Relaxed point defects in GeC (F-43m)

Each is one defect in a periodic cell, named by the atoms that it adds and removes. Nearby atoms may have rearranged, and its site needn't be the most stable one. Unless it was free, the lattice is the bulk crystal's, which may come from another functional.

One C vacancy (C26Ge27, charge -2), loosely relaxed in r2SCAN:
53
Lattice="-6.8514 0 6.8514 0 6.8514 6.8514 -6.8514 6.8514 0" pbc="T T T"
Ge -4.747 6.907 2.209
Ge -4.555 2.288 2.278
Ge -6.843 4.578 2.288
Ge -9.088 6.875 2.275
C -3.421 3.427 3.431
C -7.981 8.014 3.432
C -5.722 5.677 3.469
Ge -4.571 4.571 4.563
Ge -6.862 6.849 4.566
Ge -9.136 9.129 4.569
C -5.742 3.458 5.661
C -8.016 5.721 5.717
C -3.421 5.708 5.715
C -10.31 7.999 5.709
C -5.708 7.992 5.714
C -7.994 10.277 5.715
Ge -4.824 2.166 6.837
Ge -2.283 4.566 6.846
Ge -13.443 6.964 6.841
Ge -9.084 2.286 6.86
Ge -11.394 4.571 6.851
Ge -6.873 4.563 6.851
Ge -9.184 6.844 6.863
Ge -4.561 6.852 6.853
Ge -6.856 9.131 6.853
C -7.981 3.433 8.022
C -10.287 5.698 8.025
C -5.71 5.707 7.99
C -8.008 7.986 7.989
C -3.408 7.997 7.988
C -10.346 10.215 7.977
C -5.706 10.277 7.99
C -7.923 12.617 7.979
Ge -9.133 4.565 9.118
Ge -6.86 6.845 9.13
Ge -13.522 9.077 9.062
Ge -9.18 9.109 9.126
Ge -11.423 11.406 9.138
C -8.019 10.273 10.239
C -10.248 12.562 10.239
C -7.994 5.706 10.282
C -10.287 7.97 10.282
C -5.707 7.992 10.261
C -12.544 10.308 10.319
Ge -9.131 6.855 11.42
Ge -11.405 9.135 11.416
Ge -6.869 9.147 11.391
Ge -13.696 11.413 11.414
Ge -9.133 11.418 11.412
Ge -11.397 13.689 11.391
C -12.525 12.526 12.511
C -7.955 7.984 12.56
C -10.252 10.264 12.567

One C vacancy (C26Ge27, charge +1, atomic moments summing to 0.6 μB), loosely relaxed in r2SCAN:
53
Lattice="-6.8514 0 6.8514 0 6.8514 6.8514 -6.8514 6.8514 0" pbc="T T T"
Ge -2.293 0.011 2.284
Ge -2.282 4.566 2.29
C -3.427 3.42 3.424
C -5.709 5.705 3.42
C -7.981 7.992 3.412
Ge -2.279 2.299 4.562
Ge -4.551 4.567 4.563
Ge -0.013 4.566 4.562
Ge -2.285 6.833 4.561
Ge -6.843 6.854 4.558
Ge -4.573 9.129 4.556
C -5.721 3.424 5.714
C -7.99 5.714 5.691
C -3.428 5.712 5.712
C -10.286 7.981 5.721
C -5.708 7.992 5.701
C -7.988 10.273 5.712
Ge -4.55 2.314 6.826
Ge -6.86 4.582 6.846
Ge -2.283 4.566 6.825
Ge -9.123 6.84 6.848
Ge -0.014 6.819 6.826
Ge -4.572 6.857 6.849
Ge -6.845 9.126 6.849
Ge -4.556 11.402 6.846
C -8.015 3.452 7.975
C -10.251 5.68 7.975
C -5.711 5.711 7.988
C -7.992 7.989 7.987
C -3.425 7.995 7.987
C -10.284 10.27 8.017
C -5.706 10.272 7.987
C -7.984 12.565 8.017
Ge -6.884 2.336 9.104
Ge -4.576 4.583 9.138
Ge -11.383 6.794 9.104
Ge -6.847 6.854 9.128
Ge -9.124 9.122 9.134
Ge -4.568 9.13 9.129
Ge -6.84 11.401 9.138
C -7.988 5.712 10.274
C -10.285 7.99 10.262
C -5.708 7.992 10.275
C -12.559 10.278 10.27
C -7.994 10.272 10.274
C -10.274 12.563 10.274
Ge -4.567 6.851 11.408
Ge -6.848 9.134 11.408
Ge -9.133 11.418 11.411
C -10.277 10.27 12.542
C -7.981 8.003 12.572
C -12.546 12.561 12.565
Ge -9.144 9.144 13.7

One C vacancy (C26Ge27, charge -1, atomic moments summing to 0.6 μB), loosely relaxed in r2SCAN:
53
Lattice="-6.8514 0 6.8514 0 6.8514 6.8514 -6.8514 6.8514 0" pbc="T T T"
Ge -4.559 2.289 2.272
Ge -6.837 4.591 2.277
Ge -9.103 6.865 2.273
Ge -4.703 6.967 2.305
Ge -6.712 9.017 2.305
C -3.422 3.427 3.424
C -5.724 5.694 3.466
C -7.999 7.981 3.458
Ge -2.279 2.285 4.559
Ge -9.132 4.566 4.565
Ge -4.565 4.57 4.557
Ge -6.866 6.836 4.595
C -5.732 3.436 5.666
C -8.009 5.697 5.736
C -3.425 5.708 5.711
C -10.274 7.974 5.674
C -5.708 7.992 5.721
C -7.991 10.275 5.711
Ge -6.701 0.126 6.764
Ge -4.715 2.155 6.764
Ge -2.283 4.566 6.834
Ge -9.1 2.288 6.864
Ge -6.859 4.539 6.864
Ge -11.409 4.594 6.861
Ge -9.168 6.843 6.867
Ge -4.564 6.847 6.855
Ge -6.853 9.135 6.855
C -7.955 3.39 8.033
C -10.314 5.741 8.034
C -5.709 5.699 7.99
C -8.003 7.99 7.99
C -3.413 7.994 7.988
C -10.348 10.205 7.966
C -5.707 10.285 7.988
C -7.919 12.629 7.966
Ge -9.134 4.566 9.118
Ge -6.857 6.843 9.124
Ge -9.164 9.119 9.126
Ge -11.429 11.393 9.129
C -8.012 10.292 10.232
C -10.253 12.543 10.233
C -7.995 5.705 10.274
C -10.268 8.003 10.309
C -5.708 7.992 10.254
C -12.543 10.29 10.317
Ge -6.852 4.562 11.409
Ge -9.137 6.847 11.41
Ge -4.546 6.832 11.37
Ge -11.402 9.149 11.445
Ge -6.868 9.153 11.371
C -7.992 8.01 12.524
C -12.536 12.549 12.515
C -10.258 10.288 12.586

One Ge vacancy (C27Ge26, charge -4), relaxed in r2SCAN:
53
Lattice="-6.8514 0 6.8514 0 6.8514 6.8514 -6.8514 6.8514 0" pbc="T T T"
C -3.429 3.424 3.418
C -5.714 5.709 3.414
C -7.995 7.99 3.415
Ge -4.577 4.572 4.564
Ge -6.854 6.849 4.551
Ge -9.132 9.129 4.564
C -5.706 3.418 5.706
C -7.996 5.707 5.71
C -3.424 5.701 5.705
C -10.284 7.998 5.705
C -5.713 7.992 5.71
C -8.002 10.282 5.706
Ge -6.851 4.55 6.849
Ge -4.557 6.846 6.849
Ge -9.152 6.853 6.849
Ge -6.858 9.15 6.849
Ge -11.462 9.093 6.891
Ge -9.099 11.458 6.892
C -7.993 3.417 7.99
C -10.285 5.712 7.991
C -5.711 5.706 7.996
C -12.53 8.024 8.017
C -7.998 7.994 7.996
C -3.423 7.987 7.991
C -10.28 10.276 7.975
C -5.717 10.283 7.992
C -8.03 12.528 8.016
Ge -9.132 4.571 9.12
Ge -6.854 6.85 9.149
Ge -11.466 6.894 9.088
Ge -13.662 9.088 9.086
Ge -4.576 9.128 9.119
Ge -6.9 11.464 9.086
Ge -9.094 13.657 9.088
Ge -9.148 9.145 9.156
Ge -11.412 11.407 9.156
C -8 5.705 10.278
C -10.275 7.965 10.285
C -5.709 7.996 10.278
C -12.591 10.281 10.285
C -7.968 10.27 10.285
C -10.285 12.586 10.286
Ge -11.407 9.149 11.412
Ge -9.153 11.401 11.411
Ge -9.09 6.887 11.465
Ge -6.893 9.082 11.467
Ge -13.668 11.468 11.466
Ge -11.471 13.664 11.465
C -8.012 8.005 12.536
C -12.55 12.546 12.536
C -10.281 10.276 12.594
Ge -9.085 9.079 13.657
Ge -11.476 11.472 13.658

One interstitial C atom (C28Ge27, charge +4), loosely relaxed in r2SCAN:
55
Lattice="-6.8514 0 6.8514 0 6.8514 6.8514 -6.8514 6.8514 0" pbc="T T T"
Ge -4.601 4.534 0.286
Ge -2.172 0.115 2.142
Ge -0.059 2.226 2.2
Ge -4.568 2.29 2.309
Ge -6.846 4.567 2.308
Ge -2.278 4.567 2.312
Ge -4.569 6.856 2.31
C -3.427 3.426 3.43
C -5.71 5.708 3.429
C -8.029 7.958 3.448
Ge -4.573 0.225 4.542
Ge -0.063 4.485 4.495
Ge -8.912 4.563 4.544
Ge -2.303 6.832 4.547
Ge -4.652 9.071 4.489
Ge -6.836 2.302 4.562
Ge -2.287 2.308 4.571
Ge -4.565 4.57 4.569
Ge -6.828 6.848 4.57
C -5.707 3.428 5.709
C -7.956 5.73 5.732
C -3.426 5.71 5.704
C -10.256 8.029 5.732
C -5.713 7.998 5.719
C -7.988 10.274 5.72
Ge -2.304 4.557 6.824
Ge -4.579 6.831 6.824
Ge -6.864 0.037 6.856
Ge -9.104 2.277 6.853
Ge -4.563 2.31 6.851
Ge -6.824 4.573 6.852
Ge -9.143 6.842 6.852
Ge -6.876 9.111 6.852
C -8.027 3.45 7.957
C -10.262 5.722 8.043
C -5.701 5.72 8.003
C -12.539 7.961 7.958
C -8.011 7.975 7.985
C -3.458 8.011 7.967
C -10.266 10.283 8.001
C -7.978 12.531 7.969
C -5.767 10.219 8.054
Ge -4.649 4.483 9.074
Ge -6.87 6.844 9.116
Ge -9.144 9.116 9.116
C -5.75 8.015 10.244
C -12.651 10.19 10.201
C -7.974 10.238 10.244
C -7.983 5.714 10.281
C -10.273 8.001 10.279
C -10.524 12.312 10.609
C -11.126 11.716 11.793
C -10.481 10.511 12.44
C -12.328 12.354 12.443
C -7.996 7.994 12.514

One interstitial C atom (C28Ge27, charge -2), loosely relaxed in r2SCAN:
55
Lattice="-6.8514 0 6.8514 0 6.8514 6.8514 -6.8514 6.8514 0" pbc="T T T"
Ge -2.255 2.259 0.117
Ge -4.556 4.567 0.051
Ge -6.872 6.868 0.095
Ge -4.569 2.263 2.313
Ge -6.863 4.564 2.316
Ge -2.262 4.568 2.312
Ge -4.563 6.86 2.314
C -3.413 3.419 3.44
C -5.707 5.712 3.441
C -7.973 7.984 3.395
Ge -9.096 9.107 4.546
Ge -4.565 4.562 4.568
Ge -11.44 6.838 4.621
Ge -6.86 6.864 4.574
Ge -9.139 4.53 4.656
Ge -4.515 9.114 4.711
Ge -6.844 11.467 4.67
C -5.719 3.408 5.673
C -7.981 5.722 5.722
C -3.412 5.723 5.697
C -10.244 7.95 5.666
C -5.727 7.976 5.736
C -7.958 10.258 5.685
Ge -6.875 4.573 6.826
Ge -2.227 4.564 6.782
Ge -4.565 6.87 6.845
Ge -11.403 9.056 6.76
Ge -9.119 6.859 6.872
Ge -6.862 9.123 6.874
C -10.14 10.176 7.713
C -5.745 5.795 7.89
C -7.983 3.443 8.03
C -10.257 5.722 8.033
C -12.531 7.981 8.013
C -8.021 8.016 8.042
C -3.432 7.954 8.042
C -5.716 10.267 8.028
C -8.026 12.538 8.03
Ge -4.856 4.167 8.457
Ge -6.838 6.847 9.129
Ge -13.49 9.328 9.133
Ge -9.222 9.23 9.16
Ge -9.21 13.616 9.229
C -11.102 11.148 10.186
C -7.965 5.72 10.308
C -10.296 8.015 10.313
C -5.723 7.973 10.304
C -8.009 10.295 10.306
C -10.394 12.423 10.484
C -12.343 10.462 10.669
Ge -9.124 6.878 11.424
Ge -6.877 9.128 11.416
C -7.995 7.997 12.611
C -10.219 10.243 12.706
C -12.58 12.61 12.672

One interstitial C atom (C28Ge27, charge -4), loosely relaxed in r2SCAN:
55
Lattice="-6.8514 0 6.8514 0 6.8514 6.8514 -6.8514 6.8514 0" pbc="T T T"
Ge -2.285 2.286 0.034
Ge -4.564 4.561 0.033
Ge -2.277 0.03 2.299
Ge -0.033 2.278 2.299
Ge -6.819 4.568 2.298
Ge -4.573 6.818 2.299
C -3.425 3.424 3.423
C -5.719 5.717 3.429
C -7.983 7.98 3.429
Ge -4.551 0.023 4.559
Ge -6.831 2.302 4.556
Ge -0.021 4.545 4.555
Ge -4.577 4.575 4.565
Ge -6.851 6.849 4.582
Ge -2.298 6.826 4.559
Ge -9.124 9.123 4.564
C -5.717 3.424 5.711
C -7.993 5.706 5.722
C -3.425 5.714 5.713
C -10.276 7.985 5.713
C -5.71 7.993 5.722
C -7.986 10.275 5.711
Ge -4.566 2.285 6.813
Ge -2.284 4.562 6.813
Ge -6.845 4.575 6.865
Ge -4.578 6.844 6.866
Ge -9.125 6.855 6.866
Ge -6.858 9.125 6.867
C -10.277 10.276 7.769
C -7.983 3.418 7.99
C -10.283 5.719 7.991
C -5.687 5.685 8.022
C -12.567 7.987 7.985
C -8.017 8.016 8.022
C -3.419 7.979 7.99
C -5.718 10.281 7.991
C -7.986 12.564 7.985
Ge -9.125 4.574 9.127
Ge -6.852 6.851 9.124
Ge -4.576 9.124 9.127
Ge -9.224 9.213 9.189
Ge -11.334 11.342 9.183
C -7.983 5.716 10.284
C -10.298 7.796 10.273
C -5.719 7.984 10.285
C -12.747 10.25 10.268
C -10.284 10.279 10.304
C -7.813 10.299 10.269
C -10.254 12.758 10.271
Ge -11.358 9.185 11.385
Ge -9.199 11.365 11.383
C -12.549 12.548 12.55
C -8.002 8.001 12.552
C -10.275 10.274 12.79
Ge -6.85 6.848 13.683

One interstitial C atom (C28Ge27, charge +3, atomic moments summing to 0.6 μB), loosely relaxed in r2SCAN:
55
Lattice="-6.8514 0 6.8514 0 6.8514 6.8514 -6.8514 6.8514 0" pbc="T T T"
Ge -0.025 0.041 0.031
Ge -2.246 2.264 0.027
Ge -4.6 4.537 0.266
Ge -2.211 0.071 2.199
Ge -0.044 2.243 2.227
Ge -4.563 2.286 2.299
Ge -6.85 4.571 2.299
Ge -2.275 4.568 2.308
Ge -4.571 6.861 2.306
C -3.426 3.426 3.427
C -5.712 5.71 3.427
C -8.001 7.987 3.429
Ge -4.58 0.198 4.535
Ge -0.052 4.493 4.505
Ge -8.932 4.56 4.537
Ge -4.643 9.084 4.501
Ge -6.838 2.298 4.565
Ge -2.277 2.3 4.561
Ge -4.564 4.573 4.566
Ge -2.299 6.838 4.555
Ge -6.836 6.86 4.562
C -5.706 3.43 5.706
C -7.962 5.729 5.719
C -3.426 5.71 5.706
C -10.261 8.023 5.717
C -5.711 7.995 5.718
C -7.993 10.275 5.719
Ge -4.564 2.305 6.847
Ge -6.829 4.575 6.848
Ge -2.297 4.563 6.833
Ge -9.146 6.842 6.843
Ge -4.573 6.84 6.833
Ge -6.872 9.115 6.85
C -8.014 3.448 7.966
C -10.263 5.725 8.039
C -5.702 5.718 7.996
C -12.543 7.978 7.969
C -8.012 7.976 7.982
C -3.451 8.014 7.965
C -10.27 10.282 7.994
C -7.976 12.535 7.967
C -5.761 10.225 8.051
Ge -4.642 4.492 9.084
Ge -6.867 6.843 9.115
Ge -9.145 9.12 9.115
C -5.748 8.018 10.243
C -12.634 10.207 10.21
C -7.97 10.239 10.243
C -7.985 5.717 10.282
C -10.272 8.002 10.28
C -10.546 12.285 10.588
C -11.153 11.678 11.77
C -10.476 10.508 12.441
C -12.329 12.343 12.43
C -7.996 7.996 12.525

One interstitial C atom (C28Ge27, charge -1, atomic moments summing to 0.6 μB), loosely relaxed in r2SCAN:
55
Lattice="-6.8514 0 6.8514 0 6.8514 6.8514 -6.8514 6.8514 0" pbc="T T T"
Ge -2.26 2.258 0.106
Ge -4.56 4.566 0.054
Ge -6.876 6.867 0.085
Ge -4.572 2.263 2.312
Ge -6.863 4.561 2.316
Ge -2.265 4.572 2.312
Ge -4.56 6.862 2.314
C -3.414 3.417 3.437
C -5.708 5.712 3.438
C -7.971 7.988 3.412
Ge -4.564 4.563 4.564
Ge -11.447 6.843 4.629
Ge -6.85 6.856 4.584
Ge -9.106 9.116 4.556
Ge -9.134 4.528 4.66
Ge -4.514 9.12 4.691
Ge -6.845 11.468 4.652
C -5.717 3.409 5.682
C -7.983 5.726 5.721
C -3.415 5.718 5.699
C -10.243 7.948 5.668
C -5.723 7.982 5.735
C -7.954 10.258 5.686
Ge -4.556 2.196 6.749
Ge -6.886 4.57 6.811
Ge -2.226 4.562 6.778
Ge -4.564 6.869 6.836
Ge -9.121 6.857 6.872
Ge -6.858 9.125 6.877
C -10.15 10.15 7.717
C -5.763 5.775 7.888
C -7.97 3.441 8.029
C -10.261 5.722 8.031
C -12.536 8 8.015
C -8.016 8.013 8.036
C -3.436 7.952 8.042
C -5.717 10.268 8.03
C -8.027 12.538 8.031
Ge -4.755 4.26 8.478
Ge -6.847 6.85 9.141
Ge -13.58 9.248 9.17
Ge -9.205 9.211 9.166
Ge -9.207 13.621 9.22
C -11.073 11.163 10.21
C -7.972 5.722 10.306
C -10.293 8.012 10.311
C -5.722 7.973 10.305
C -8.008 10.294 10.308
C -10.382 12.444 10.505
C -12.334 10.474 10.605
Ge -9.126 6.875 11.424
Ge -6.879 9.125 11.419
C -7.999 7.996 12.609
C -10.23 10.245 12.701
C -12.582 12.599 12.669

One interstitial C atom (C28Ge27, charge -3, atomic moments summing to 0.7 μB), loosely relaxed in r2SCAN:
55
Lattice="-6.8514 0 6.8514 0 6.8514 6.8514 -6.8514 6.8514 0" pbc="T T T"
Ge -2.273 2.286 0.051
Ge -4.577 4.561 0.051
Ge -2.267 0.053 2.296
Ge -4.583 6.795 2.296
C -3.425 3.423 3.426
C -5.739 5.696 3.429
C -7.964 8.003 3.429
Ge -4.567 0.041 4.562
Ge -4.581 4.57 4.566
Ge -6.852 6.849 4.588
Ge -2.283 6.807 4.562
Ge -9.121 9.128 4.567
C -5.738 3.424 5.696
C -7.999 5.711 5.723
C -3.427 5.709 5.709
C -10.276 7.989 5.709
C -5.705 7.988 5.724
C -7.965 10.275 5.696
Ge -4.577 2.287 6.796
Ge -2.274 4.562 6.796
Ge -6.846 4.58 6.863
Ge -4.569 6.847 6.862
Ge -9.134 6.853 6.862
Ge -6.857 9.12 6.864
C -10.277 10.276 7.749
C -7.963 3.418 8.01
C -10.277 5.708 7.997
C -5.686 5.696 8.011
C -12.554 7.983 7.986
C -8.018 8.004 8.012
C -3.425 7.991 7.996
C -5.739 10.281 8.01
C -7.999 12.567 7.986
Ge -9.119 4.568 9.135
Ge -6.852 6.85 9.123
Ge -4.583 9.13 9.134
Ge -9.265 9.16 9.147
Ge -11.291 11.393 9.144
Ge -13.682 9.138 9.156
Ge -6.871 11.412 9.156
C -7.964 5.697 10.285
C -10.298 7.771 10.278
C -5.738 8.002 10.285
C -12.627 10.256 10.272
C -10.281 10.276 10.279
C -7.928 10.295 10.272
C -10.255 12.78 10.277
Ge -11.314 9.144 11.419
Ge -6.876 9.159 11.403
Ge -13.678 11.391 11.403
Ge -9.241 11.405 11.417
C -8.007 7.996 12.559
C -12.546 12.554 12.559
C -10.277 10.275 12.79
Ge -6.85 6.85 13.694

One interstitial Ge atom (C27Ge28, charge +1, atomic moments summing to 0.4 μB), loosely relaxed in r2SCAN:
55
Lattice="-6.8514 0 6.8514 0 6.8514 6.8514 -6.8514 6.8514 0" pbc="T T T"
Ge -2.266 2.271 0.04
Ge -6.873 6.863 0.04
Ge -4.569 4.567 0.207
Ge -2.217 0.065 2.244
Ge -0.069 2.217 2.244
Ge -4.557 2.28 2.284
Ge -6.852 4.576 2.284
Ge -2.285 4.557 2.283
Ge -4.58 6.852 2.284
C -3.426 3.424 3.43
C -5.712 5.71 3.431
C -7.995 7.992 3.439
Ge -4.543 0.176 4.552
Ge -6.85 2.282 4.575
Ge -0.191 4.543 4.555
Ge -8.947 4.591 4.555
Ge -4.569 4.566 4.571
Ge -6.852 6.854 4.571
Ge -2.289 6.851 4.576
Ge -4.596 8.959 4.552
Ge -9.138 9.132 4.57
C -5.71 3.423 5.714
C -7.958 5.732 5.738
C -3.43 5.71 5.714
C -10.255 8.021 5.736
C -5.734 7.964 5.735
C -8.031 10.253 5.738
Ge -4.572 2.286 6.855
Ge -6.845 4.562 6.857
Ge -2.293 4.572 6.856
Ge -4.566 6.848 6.856
Ge -9.13 6.856 6.86
Ge -6.859 9.129 6.859
C -7.993 3.434 7.991
C -10.256 5.733 8.032
C -5.729 5.726 7.979
C -12.553 7.99 7.986
C -7.995 7.993 8.005
C -3.435 7.994 7.986
C -10.26 10.258 7.978
C -5.733 10.252 8.032
C -7.996 12.55 7.991
Ge -4.569 4.566 8.989
Ge -6.853 6.851 9.143
Ge -9.137 9.134 9.144
C -12.642 10.206 10.241
C -10.199 12.631 10.241
C -8.026 5.727 10.26
C -10.264 7.966 10.261
C -5.726 8.018 10.26
C -7.964 10.258 10.26
Ge -11.421 11.419 11.372
C -7.995 7.993 12.558
C -10.263 10.277 12.608
C -12.578 12.56 12.608

One C vacancy (C63Ge64, charge +2), relaxed in r2SCAN:
127
Lattice="-9.1352 0 9.1352 0 9.1352 9.1352 -9.1352 9.1352 0" pbc="T T T"
Ge -0.047 2.329 2.328
Ge -2.292 4.577 2.297
Ge -4.558 6.843 2.3
Ge -6.789 9.074 2.345
C -3.427 3.426 3.424
C -5.712 5.71 3.424
C -8.009 8.002 3.416
C -10.269 10.263 3.417
Ge -2.292 2.303 4.576
Ge -4.568 4.569 4.569
Ge -0.013 4.577 4.577
Ge -6.836 6.843 4.579
Ge -11.42 6.851 4.569
Ge -2.284 6.853 4.569
Ge -9.135 9.137 4.587
Ge -4.556 9.126 4.58
Ge -6.852 11.418 4.585
C -5.712 3.425 5.71
C -7.999 5.709 5.709
C -3.426 5.71 5.71
C -10.278 7.992 5.709
C -5.71 7.996 5.709
C -12.561 10.271 5.71
C -7.993 10.277 5.713
C -10.275 12.561 5.711
Ge -4.562 2.302 6.846
Ge -11.42 4.569 6.85
Ge -6.84 4.575 6.846
Ge -0.014 6.846 6.845
Ge -2.291 9.128 6.845
Ge -2.284 4.57 6.853
Ge -13.702 6.851 6.85
Ge -9.135 6.855 6.855
Ge -4.567 6.852 6.852
Ge -11.414 9.135 6.856
Ge -6.851 9.136 6.859
Ge -9.135 11.42 6.858
Ge -4.569 11.418 6.854
Ge -6.851 13.698 6.855
C -8.007 3.416 8.001
C -10.278 5.71 7.992
C -5.711 5.709 7.995
C -12.56 7.992 7.992
C -7.993 7.994 7.994
C -3.424 7.996 7.995
C -14.853 10.261 8.001
C -10.276 10.278 7.995
C -5.709 10.277 7.994
C -12.561 12.561 7.996
C -7.993 12.561 7.994
C -10.275 14.847 7.996
Ge -6.814 2.321 9.094
Ge -9.134 4.585 9.135
Ge -4.562 4.575 9.123
Ge -2.29 6.846 9.121
Ge -11.415 6.855 9.135
Ge -6.851 6.858 9.136
Ge -13.682 9.137 9.134
Ge -9.134 9.136 9.137
Ge -4.574 9.135 9.135
Ge -0.047 9.09 9.087
Ge -11.413 11.42 9.135
Ge -6.852 11.417 9.137
Ge -2.302 11.418 9.134
Ge -9.136 13.697 9.135
Ge -4.571 13.698 9.135
Ge -6.852 15.966 9.134
C -10.27 3.417 10.265
C -12.562 5.71 10.272
C -7.993 5.712 10.277
C -14.854 8.002 10.261
C -10.277 7.994 10.278
C -5.71 7.994 10.278
C -12.558 10.277 10.278
C -7.993 10.277 10.277
C -3.428 10.277 10.277
C -14.854 12.55 10.291
C -10.276 12.56 10.278
C -5.71 12.56 10.277
C -12.559 14.845 10.285
C -7.994 14.842 10.277
C -10.265 17.139 10.294
Ge -6.852 4.585 11.419
Ge -9.135 6.858 11.419
Ge -4.572 6.855 11.42
Ge -11.412 9.136 11.42
Ge -6.853 9.137 11.418
Ge -2.304 9.135 11.419
Ge -13.686 11.419 11.419
Ge -9.134 11.417 11.418
Ge -4.574 11.419 11.419
Ge -11.415 13.698 11.42
Ge -6.852 13.696 11.419
Ge -9.136 15.967 11.419
C -10.276 5.71 12.56
C -12.562 7.996 12.561
C -7.993 7.994 12.561
C -14.852 10.289 12.553
C -10.277 10.277 12.562
C -5.71 10.277 12.561
C -17.117 12.551 12.552
C -12.561 12.561 12.563
C -7.994 12.56 12.561
C -14.844 14.844 12.562
C -10.278 14.845 12.563
C -12.561 17.127 12.562
Ge -6.851 6.855 13.699
Ge -9.135 9.135 13.698
Ge -4.572 9.134 13.698
Ge -11.417 11.418 13.701
Ge -6.852 11.419 13.697
Ge -13.701 13.704 13.704
Ge -9.136 13.699 13.699
C -10.276 7.996 14.848
C -12.56 10.282 14.846
C -7.994 10.277 14.843
C -14.843 12.561 14.844
C -10.279 12.562 14.844
C -17.122 14.846 14.847
C -12.561 14.846 14.845
C -14.843 17.127 14.843
Ge -6.85 9.135 15.966
Ge -9.137 11.42 15.969
C -10.268 10.291 17.137
C -12.561 12.562 17.127
C -14.843 14.844 17.127
C -17.112 17.138 17.139

One C vacancy (C63Ge64, charge -3, atomic moments summing to 0.6 μB), relaxed in r2SCAN:
127
Lattice="-9.1352 0 9.1352 0 9.1352 9.1352 -9.1352 9.1352 0" pbc="T T T"
Ge -4.553 2.281 2.284
Ge -6.851 4.575 2.285
Ge -9.137 6.868 2.289
Ge -11.378 9.139 2.279
C -3.419 3.426 3.429
C -5.708 5.709 3.43
C -10.254 10.285 3.417
C -7.999 7.966 3.455
Ge -11.395 11.41 4.55
Ge -6.852 2.282 4.577
Ge -9.138 4.571 4.574
Ge -4.568 4.565 4.567
Ge -11.417 6.852 4.568
Ge -6.862 6.859 4.562
Ge -13.692 9.134 4.571
Ge -9.134 9.13 4.553
C -5.71 3.427 5.713
C -7.99 5.71 5.713
C -3.427 5.709 5.712
C -10.282 7.995 5.72
C -5.707 7.99 5.711
C -12.561 10.285 5.713
C -7.993 10.277 5.709
C -10.279 12.564 5.712
Ge -6.849 9.136 6.845
Ge -9.136 11.417 6.846
Ge -9.142 2.283 6.87
Ge -11.416 4.564 6.856
Ge -6.864 4.563 6.86
Ge -9.137 6.848 6.851
Ge -13.704 6.851 6.856
Ge -4.567 6.856 6.857
Ge -15.986 9.128 6.868
Ge -11.429 9.134 6.854
Ge -13.728 11.409 6.875
Ge -11.422 13.701 6.857
C -8.003 3.454 7.97
C -10.282 5.718 7.997
C -5.709 5.709 7.994
C -12.568 7.999 8.001
C -7.992 7.995 7.996
C -3.419 7.992 7.995
C -14.869 10.282 8.007
C -10.281 10.278 7.997
C -5.706 10.276 7.996
C -12.57 12.561 7.996
C -7.994 12.559 7.995
C -10.279 14.844 7.993
Ge -11.376 2.276 9.141
Ge -13.69 4.568 9.138
Ge -9.14 4.557 9.136
Ge -6.85 6.845 9.138
Ge -15.983 6.867 9.135
Ge -11.429 6.851 9.139
Ge -13.743 9.137 9.146
Ge -9.139 9.134 9.136
Ge -4.553 9.137 9.137
Ge -11.434 11.416 9.14
Ge -6.846 11.421 9.135
Ge -9.137 13.709 9.137
Ge -11.398 16.005 9.149
Ge -18.068 9.251 9.24
Ge -13.726 13.686 9.151
Ge -7.065 2.185 9.252
C -10.263 3.426 10.29
C -12.559 5.709 10.289
C -7.993 5.711 10.281
C -14.854 7.991 10.289
C -10.281 7.996 10.281
C -5.706 7.995 10.278
C -12.575 10.277 10.279
C -7.993 10.278 10.28
C -3.412 10.276 10.279
C -14.862 12.557 10.273
C -10.281 12.559 10.277
C -5.705 12.559 10.281
C -12.563 14.844 10.271
C -7.994 14.844 10.279
C -10.264 17.13 10.271
Ge -16.185 9.252 11.304
Ge -18.062 11.329 11.303
Ge -11.399 4.552 11.408
Ge -9.138 6.846 11.421
Ge -13.724 6.869 11.409
Ge -11.435 9.137 11.421
Ge -6.847 9.134 11.423
Ge -13.745 11.41 11.42
Ge -9.14 11.421 11.424
Ge -15.982 13.691 11.427
Ge -11.43 13.704 11.422
Ge -13.692 15.987 11.421
C -10.279 5.709 12.566
C -12.568 7.991 12.564
C -7.994 7.995 12.562
C -14.854 10.261 12.565
C -10.281 10.276 12.561
C -5.705 10.278 12.562
C -17.12 12.59 12.592
C -12.568 12.556 12.557
C -7.993 12.56 12.563
C -10.281 14.836 12.562
C -14.838 14.854 12.563
C -12.553 17.134 12.559
Ge -11.421 6.856 13.703
Ge -9.138 9.135 13.711
Ge -13.723 9.15 13.688
Ge -15.979 11.418 13.687
Ge -11.432 11.417 13.708
Ge -18.258 13.699 13.7
Ge -13.704 13.699 13.703
Ge -15.984 15.984 13.708
C -10.279 7.99 14.847
C -12.561 10.266 14.847
C -7.994 10.276 14.848
C -10.282 12.559 14.839
C -17.131 14.845 14.845
C -12.56 14.843 14.847
C -14.838 17.129 14.839
C -14.84 12.559 14.855
Ge -11.4 9.15 16.005
Ge -13.689 11.417 15.987
Ge -15.983 13.706 15.985
Ge -18.26 15.992 15.994
C -10.267 10.262 17.128
C -12.551 12.555 17.137
C -14.839 14.835 17.133
C -17.121 17.097 17.1
